Relaxed point defects in InAuZn2S4 (R-3m)

Each is one defect in a periodic cell, named by the atoms that it adds and removes. Nearby atoms may have rearranged, and its site needn't be the most stable one. Unless it was free, the lattice is the bulk crystal's, which may come from another functional.

One S vacancy (Au7In7S27Zn14, charge +2), loosely relaxed in r2SCAN:
55
Lattice="-9.596 3.3242 0 -1.9192 9.9725 0 0 -4.4322 -13.5308" pbc="T T T"
In -1.922 -1.329 -13.312
In -4.032 2.332 -13.305
In -9.406 5.647 -13.31
S -7.673 -0.001 -12.168
S -3.776 0.043 -12.183
S -1.912 3.244 -12.174
S -9.673 3.357 -12.181
S -5.901 3.377 -12.062
S -3.814 6.501 -12.066
S -7.56 6.735 -12.062
Zn -7.663 0.012 -9.817
Zn -3.818 0.034 -9.798
Zn -9.608 3.339 -9.789
Zn -1.909 3.313 -9.778
Zn -5.784 3.342 -9.702
Zn -3.833 6.646 -9.7
Zn -7.648 6.675 -9.697
S -9.576 1.12 -9.094
S -5.751 1.106 -9.088
S -1.912 1.114 -9.064
S -3.83 4.414 -9.057
S -9.602 7.77 -9.092
S -5.731 7.801 -9.052
S -7.708 4.451 -9.03
Au -5.73 1.089 -6.786
Au -1.929 1.074 -6.765
Au -9.58 1.195 -6.793
Au -3.866 4.367 -6.758
Au -9.558 7.742 -6.789
Au -5.752 7.813 -6.757
Au -7.72 4.422 -6.728
Zn -1.919 5.532 -4.616
S -5.735 1.114 -4.484
S -1.915 1.064 -4.466
S -3.872 4.398 -4.455
S -9.566 7.716 -4.482
S -5.791 7.768 -4.461
S -1.915 7.799 -4.487
S -7.678 4.421 -4.423
Zn -7.637 2.197 -3.751
Zn -5.772 5.569 -3.759
Zn -3.802 2.172 -3.746
Zn -9.624 5.493 -3.746
Zn -3.878 8.824 -3.74
Zn -7.693 8.9 -3.746
S -3.787 2.261 -1.394
S -9.653 5.571 -1.395
S -5.701 5.586 -1.403
S -3.828 8.799 -1.388
S -7.75 8.89 -1.397
S -9.586 12.114 -1.397
In -5.764 9.97 -0.055
In -5.749 3.367 -0.047
In -7.713 6.639 -0.045
In -11.481 13.268 -0.039

One S vacancy (Au7In7S27Zn14), relaxed in r2SCAN:
55
Lattice="-9.596 3.3242 0 -1.9192 9.9725 0 0 -4.4322 -13.5308" pbc="T T T"
In -5.75 -1.113 -13.511
In -1.926 -1.117 -13.519
In -7.683 2.212 -13.505
In -3.842 2.22 -13.506
In -9.595 5.539 -13.499
In -5.754 5.541 -13.508
In -1.927 5.545 -13.509
S -7.673 -0.009 -12.089
S -3.823 0.006 -12.077
S -9.614 3.322 -12.076
S -5.762 3.32 -12.085
S -1.922 3.308 -12.074
S -7.671 6.649 -12.084
S -3.838 6.646 -12.085
Zn -7.663 -0.011 -9.765
Zn -3.856 0.002 -9.777
Zn -9.566 3.321 -9.771
Zn -5.767 3.335 -9.76
Zn -1.924 3.36 -9.766
Zn -7.655 6.666 -9.762
Zn -3.829 6.667 -9.759
S -9.579 1.117 -9.013
S -5.749 1.119 -9.011
S -3.854 4.441 -9.009
S -7.681 4.458 -9.008
S -9.581 7.747 -9.009
S -5.745 7.782 -9.006
Au -1.915 1.11 -8.526
Au -5.77 1.098 -6.709
Au -7.666 4.439 -6.707
Au -3.844 4.441 -6.71
Au -9.585 7.769 -6.71
Au -5.757 7.757 -6.706
Au -11.499 11.069 -6.714
S -1.923 1.098 -4.688
S -5.75 1.103 -4.41
S -7.686 4.434 -4.409
S -3.838 4.412 -4.413
S -9.61 7.73 -4.412
S -5.754 7.755 -4.407
S -1.933 7.762 -4.416
Zn -3.729 2.143 -3.762
Zn -9.716 5.458 -3.76
Zn -3.845 8.984 -3.754
Zn -7.676 2.209 -3.71
Zn -5.754 5.529 -3.702
Zn -1.926 5.538 -3.712
Zn -7.695 8.849 -3.71
S -7.68 2.214 -1.362
S -3.837 2.212 -1.388
S -9.605 5.545 -1.384
S -5.757 5.54 -1.361
S -1.919 5.545 -1.367
S -7.683 8.864 -1.365
S -3.84 8.869 -1.379

One S vacancy (Au7In7S27Zn14, charge -2), loosely relaxed in r2SCAN:
55
Lattice="-9.596 3.3242 0 -1.9192 9.9725 0 0 -4.4322 -13.5308" pbc="T T T"
In -5.809 -1.23 -13.473
In -7.782 2.22 -13.459
In -1.99 5.483 -13.511
In -5.863 5.615 -13.492
In -3.977 2.205 -13.201
S -1.956 -3.261 -12.18
S -1.929 3.222 -12.211
S -7.716 -0.044 -12.134
S -7.727 6.603 -12.135
S -3.968 -0.025 -11.96
S -9.48 3.391 -12.029
S -5.857 3.382 -12.032
Zn -1.915 3.264 -9.904
Zn -3.833 6.611 -9.891
Zn -7.599 6.654 -9.884
Zn -7.664 -0.036 -9.821
Zn -9.52 3.287 -9.807
Zn -3.821 -0.017 -9.678
Zn -5.757 3.332 -9.709
S -9.593 1.062 -9.119
S -9.579 7.702 -9.148
S -5.777 1.095 -9.009
S -1.875 1.083 -9.022
S -3.793 4.412 -9.042
S -7.646 4.466 -8.985
S -5.711 7.717 -9.014
Au -9.51 7.655 -6.858
Au -9.617 1.237 -6.846
Au -5.793 1.137 -6.716
Au -1.882 1.129 -6.723
Au -7.577 4.516 -6.695
Au -3.761 4.474 -6.727
Au -5.697 7.68 -6.721
S -9.525 7.736 -4.573
S -1.902 7.932 -4.574
S -5.738 1.129 -4.426
S -1.877 1.158 -4.421
S -7.558 4.504 -4.399
S -3.702 4.516 -4.411
S -5.678 7.763 -4.426
Zn -1.742 5.724 -3.783
Zn -7.654 2.292 -3.691
Zn -3.819 2.266 -3.7
Zn -9.519 5.564 -3.681
Zn -7.627 8.833 -3.728
Zn -3.806 8.92 -3.653
Zn -5.633 5.575 -3.599
S -3.887 2.23 -1.408
S -9.57 5.482 -1.393
S -7.79 8.813 -1.44
In -10.385 9.463 -1.375
S -9.671 12.106 -1.413
S -5.702 5.516 -1.286
S -3.936 8.782 -1.346
In -1.892 3.698 -0.022

One S vacancy (Au7In7S27Zn14, charge -1, atomic moments summing to 0.6 μB), loosely relaxed in r2SCAN:
55
Lattice="-9.596 3.3242 0 -1.9192 9.9725 0 0 -4.4322 -13.5308" pbc="T T T"
In -0.042 -4.346 -13.47
In -5.725 -1.015 -13.524
In -3.79 2.206 -13.511
In -5.646 5.641 -13.462
In -9.442 5.677 -13.237
S -3.774 -0.055 -12.171
S -9.717 3.374 -12.247
S -1.873 -3.272 -12.104
S -7.67 0.063 -12.132
S -5.759 3.344 -12.15
S -1.859 3.391 -12.058
S -7.556 6.75 -12.025
Zn -3.838 -0.027 -9.878
Zn -9.632 3.301 -9.9
Zn -7.685 0.025 -9.809
Zn -5.764 3.319 -9.831
Zn -3.814 6.608 -9.835
Zn -1.905 3.328 -9.746
Zn -7.647 6.663 -9.69
S -5.745 1.099 -9.091
S -1.922 1.089 -9.081
S -7.71 4.402 -9.095
S -9.594 1.101 -9.007
S -3.85 4.411 -9.048
S -9.589 7.781 -9.028
S -5.714 7.751 -9.016
Au -5.78 1.048 -6.789
Au -1.934 1.036 -6.781
Au -7.73 4.292 -6.793
Au -3.854 4.397 -6.753
Au -1.915 7.648 -6.685
Au -9.561 7.773 -6.732
Au -5.737 7.752 -6.721
S -5.8 1.002 -4.488
S -1.931 1.025 -4.481
S -7.696 4.272 -4.49
S -3.87 4.342 -4.459
S -1.935 7.572 -4.357
S -9.575 7.658 -4.441
S -5.769 7.688 -4.423
Zn -3.894 2.102 -3.753
Zn -9.576 5.418 -3.728
Zn -5.809 5.442 -3.75
Zn -7.686 8.79 -3.665
Zn -3.833 8.787 -3.7
Zn -7.699 2.076 -3.648
Zn -1.925 5.316 -3.558
S -3.875 2.265 -1.453
S -9.619 5.589 -1.435
S -5.847 5.557 -1.445
S -3.83 8.938 -1.396
S -7.703 8.974 -1.35
S -9.619 12.154 -1.321
In -1.985 4.107 -1.038
In -7.732 6.722 -0.025

One S vacancy (Au7In7S27Zn14, charge +1, atomic moments summing to 0.5 μB), loosely relaxed in r2SCAN:
55
Lattice="-9.596 3.3242 0 -1.9192 9.9725 0 0 -4.4322 -13.5308" pbc="T T T"
In -1.958 -1.168 -13.414
In -9.476 5.628 -13.316
S -5.719 3.291 -12.169
S -7.681 0.012 -12.148
S -3.842 -0.024 -12.082
S -1.877 3.318 -12.103
S -9.627 3.355 -12.143
S -3.823 6.609 -12.107
S -7.58 6.698 -12.073
Zn -7.657 0.013 -9.811
Zn -9.599 3.346 -9.783
Zn -5.761 3.341 -9.833
Zn -1.9 3.337 -9.755
Zn -3.827 6.659 -9.76
Zn -3.841 0.014 -9.75
Zn -7.643 6.677 -9.727
S -9.576 1.121 -9.082
S -5.761 1.134 -9.073
S -1.912 1.121 -9.058
S -7.673 4.444 -9.069
S -3.842 4.432 -9.078
S -9.579 7.776 -9.054
S -5.727 7.775 -9.02
Au -5.767 1.123 -6.774
Au -1.926 1.096 -6.763
Au -9.589 1.183 -6.78
Au -7.694 4.397 -6.766
Au -3.907 4.389 -6.779
Au -9.539 7.754 -6.754
Au -5.76 7.773 -6.728
S -5.754 1.105 -4.474
S -1.926 1.08 -4.467
S -7.707 4.392 -4.462
S -3.907 4.392 -4.476
Zn -1.947 5.518 -4.55
S -1.93 7.79 -4.474
S -9.58 7.715 -4.45
S -5.796 7.751 -4.432
Zn -7.65 2.187 -3.711
Zn -3.825 2.172 -3.727
Zn -9.623 5.482 -3.712
Zn -5.819 5.536 -3.746
Zn -3.884 8.843 -3.724
Zn -7.697 8.893 -3.712
S -3.841 2.245 -1.401
S -5.775 5.529 -1.43
S -9.629 5.593 -1.385
S -7.753 8.903 -1.381
S -3.829 8.875 -1.41
S -9.608 12.122 -1.38
In -9.586 3.324 -0.016
In -5.759 3.356 -0.016
In -3.769 6.593 -0.023
In -7.669 6.659 -0.022
In -5.741 9.957 -0.022
